Relaxed surfaces of Ni2K2Si2O7 (P-31m)

Miller indices refer to the conventional cell with roughly a = 5.0 Å, c = 6.7 Å. A slab's termination, or an adsorbate's site, needn't be the most stable one. Unless it was free, the lattice is the bulk crystal's, which may come from another functional.

A (10-10) slab (8 K, 8 Ni, 28 O and 8 Si atoms), relaxed in r2SCAN+U:
52
Lattice="5.0597 0 0 0 6.56 0 0 0 31.6267" pbc="T T F"
K 2.53 3.28 7.326
O 4.041 1.277 7.936
O 1.019 5.283 7.936
Ni 2.53 0 8.132
O 1.473 1.219 9.198
Si 4.945 1.615 9.234
Si 0.115 4.945 9.234
O 3.587 5.341 9.198
O 0 3.28 9.347
O 4.224 1.17 10.637
K 2.53 3.28 10.563
O 0.836 5.39 10.637
Ni 2.53 0 10.782
K 0 3.28 12.141
Ni 0 0 12.174
O 1.735 1.199 12.256
O 3.325 5.361 12.256
O 4.109 1.19 13.625
Si 2.531 1.59 13.626
O 2.53 3.28 13.631
Si 2.529 4.97 13.626
O 0.95 5.37 13.625
O 1.737 1.192 14.993
O 3.323 5.368 14.993
Ni 0 0 15.085
K 0 3.28 15.075
Ni 2.53 0 16.542
O 4.267 1.192 16.634
K 2.53 3.28 16.552
O 0.793 5.368 16.634
O 1.579 1.19 18.001
Si 0.001 1.59 18
O 0 3.28 17.996
Si 5.059 4.97 18
O 3.48 5.37 18.001
O 4.265 1.199 19.371
O 0.795 5.361 19.371
Ni 2.53 0 19.453
K 2.53 3.28 19.485
Ni 0 0 20.845
O 1.694 1.17 20.989
O 3.366 5.39 20.989
K 0 3.28 21.064
O 2.53 3.28 22.28
O 4.003 1.219 22.428
Si 2.415 1.615 22.392
Si 2.645 4.945 22.392
O 1.057 5.341 22.428
Ni 0 0 23.495
O 1.511 1.277 23.69
O 3.549 5.283 23.69
K 0 3.28 24.301

A (10-11) slab (12 K, 12 Ni, 42 O and 12 Si atoms), relaxed in r2SCAN+U with the first 26 atoms held:
78
Lattice="8.2846 0 0 3.0901 9.636 0 0 0 27.4456" pbc="T T F"
O 2.222 2.775 12.378
O 3.768 7.593 12.378
K 7.792 2.815 12.508
K 9.337 7.633 12.508
O 5.076 2.69 12.563
O 6.621 7.508 12.563
Si 4.904 1.084 12.781
Si 6.449 5.902 12.781
Ni 3.649 4.143 13.116
Ni 5.194 8.961 13.116
O 0.582 0.644 13.743
O 3.627 0.663 13.702
O 6.247 0.654 13.723
O 2.127 5.462 13.743
O 5.172 5.481 13.702
O 7.792 5.472 13.723
Ni 2.104 1.982 14.33
Ni 3.649 6.8 14.33
Si 7.59 0.223 14.665
Si 9.135 5.041 14.665
K 6.247 3.31 14.937
O 8.962 3.435 14.883
K 7.792 8.128 14.937
O 10.507 8.253 14.883
O 3.531 3.35 15.067
O 5.076 8.168 15.067
K 9.392 4.629 6.951
K 10.938 9.447 6.952
O 8.176 2.188 7.687
O 9.722 7.006 7.687
O 7.899 4.484 8.992
O 9.444 9.302 8.992
Si 7.921 2.856 9.094
Si 9.466 7.674 9.094
Ni 5.224 1.04 9.704
Ni 6.769 5.857 9.704
O 6.552 2.449 9.955
O 8.097 7.267 9.955
O 3.687 2.319 10.082
O 5.232 7.137 10.082
O 0.923 2.427 10.164
O 2.468 7.245 10.164
Ni 5.105 3.652 10.804
Ni 6.65 8.47 10.804
K 7.961 0.144 11.02
Si 2.335 1.946 10.951
K 9.506 4.962 11.021
Si 3.88 6.764 10.951
O 2.249 0.323 11.18
O 3.794 5.141 11.181
O 5.054 0.167 11.451
O 6.599 4.985 11.451
O 7.44 1.14 15.994
O 8.985 5.958 15.995
O 1.96 0.984 16.265
O 3.505 5.802 16.265
K 4.533 1.163 16.425
K 6.078 5.981 16.425
Si 3.419 4.179 16.494
Si 4.964 8.998 16.494
Ni 8.933 2.473 16.642
Ni 10.478 7.291 16.642
O 4.831 3.698 17.282
O 6.376 8.516 17.282
O 2.067 3.806 17.364
O 3.612 8.624 17.364
O 7.486 3.676 17.491
O 9.032 8.494 17.491
Ni 7.27 0.268 17.742
Ni 8.815 5.086 17.742
Si 6.117 3.269 18.351
Si 7.662 8.087 18.351
O 6.14 1.641 18.453
O 7.685 6.459 18.453
O 5.862 3.937 19.759
O 7.407 8.755 19.759
K 4.646 1.496 20.494
K 6.191 6.314 20.494

A (20-21) slab (20 K, 20 Ni, 70 O and 20 Si atoms), relaxed in r2SCAN+U:
130
Lattice="10.1194 0 0 -2.5298 13.8325 0 0 0 27.7943" pbc="T T F"
K 2.166 12.939 7.097
K 7.225 12.938 7.098
O -0.567 13.627 7.791
O 4.493 13.627 7.791
O 1.198 10.034 9.147
O 6.258 10.034 9.147
Si 2.598 0.008 9.214
Si 7.658 0.008 9.214
O 4.116 0.594 9.161
O 9.176 0.594 9.161
Ni 2.609 8.817 9.691
Ni 7.668 8.817 9.691
O -1.021 7.436 9.933
O 4.039 7.436 9.933
K 2.35 5.427 9.954
K 7.41 5.427 9.954
O 0.157 12.337 10.007
O 5.217 12.337 10.007
O 1.785 0.938 10.337
O 6.844 0.938 10.337
Ni 0.018 1.751 10.295
Ni 5.077 1.751 10.295
Si 0.258 10.673 10.28
Si 5.318 10.673 10.28
O -1.286 10.183 10.448
O 3.774 10.183 10.448
K 2.666 12.489 10.734
K 7.726 12.489 10.734
O 0.769 3.447 11.107
O 5.828 3.447 11.107
O 1.495 7.885 11.071
O 6.555 7.885 11.071
Si -0.088 7.505 11.246
Si 4.972 7.505 11.246
Ni 2.474 2.306 11.644
Ni 7.534 2.307 11.644
O 0.024 5.905 11.802
O 5.083 5.905 11.803
O 0.973 10.607 11.776
O 6.033 10.607 11.776
O 4.219 1.228 11.997
O 9.279 1.228 11.997
Ni 2.631 9.51 12.233
Ni 7.691 9.51 12.233
O 3.438 3.927 12.33
O 8.497 3.927 12.33
Si -0.031 4.313 12.267
Si 5.028 4.313 12.267
O -0.768 8.309 12.514
O 4.291 8.309 12.514
K 0.038 13.035 12.497
K 5.097 13.035 12.497
K 2.505 6.346 13.084
K 7.565 6.346 13.084
O 1.53 1.65 13.269
O 6.59 1.65 13.269
O -1.641 11.096 13.253
O 3.419 11.096 13.253
Si -0.043 1.263 13.421
Si 5.017 1.263 13.422
Ni 0.093 9.915 13.51
Ni 5.152 9.915 13.51
O 0.72 4.301 13.719
O 5.78 4.301 13.719
O 2.53 13.497 13.897
O 7.589 13.497 13.897
O 1.809 8.862 14.075
O 6.869 8.862 14.075
Ni 2.437 3.247 14.284
Ni 7.497 3.247 14.284
Si 2.572 11.899 14.373
Si 7.632 11.899 14.373
O 4.17 2.066 14.542
O 9.23 2.066 14.542
O 1 11.512 14.525
O 6.059 11.512 14.525
K 0.025 6.817 14.711
K 5.084 6.817 14.71
K 2.492 0.127 15.298
K 7.552 0.127 15.298
O 3.298 4.853 15.281
O 8.358 4.853 15.281
Si 2.561 8.849 15.527
Si 7.621 8.849 15.527
O -0.908 9.236 15.464
O 4.152 9.236 15.464
Ni -0.101 3.652 15.561
Ni 4.959 3.652 15.561
O -1.689 11.935 15.797
O 3.37 11.935 15.797
O 1.557 2.556 16.018
O 6.616 2.556 16.019
O 2.506 7.258 15.992
O 7.566 7.258 15.992
Ni 0.056 10.856 16.15
Ni 5.115 10.856 16.15
Si 2.618 5.657 16.548
Si 7.677 5.657 16.548
O 1.035 5.278 16.723
O 6.095 5.278 16.723
O 1.761 9.715 16.687
O 6.821 9.715 16.687
K 4.924 0.674 17.06
K 9.983 0.674 17.061
O 3.816 2.98 17.347
O 8.875 2.98 17.347
Si 2.272 2.49 17.514
Si 7.331 2.49 17.514
Ni 2.512 11.412 17.499
Ni 7.572 11.412 17.499
O 0.745 12.225 17.457
O 5.805 12.225 17.457
O 2.373 0.826 17.787
O 7.432 0.825 17.787
K 0.179 7.736 17.84
K 5.239 7.736 17.84
O 3.55 5.726 17.861
O 8.61 5.726 17.861
Ni -0.079 4.346 18.104
Ni 4.981 4.346 18.104
O 1.332 3.129 18.648
O 6.392 3.129 18.648
O -1.586 12.568 18.633
O 3.473 12.568 18.633
Si -0.069 13.154 18.58
Si 4.991 13.154 18.581
O 0.567 13.368 20.003
O 5.626 13.368 20.003
K 0.364 0.224 20.697
K 5.424 0.225 20.697
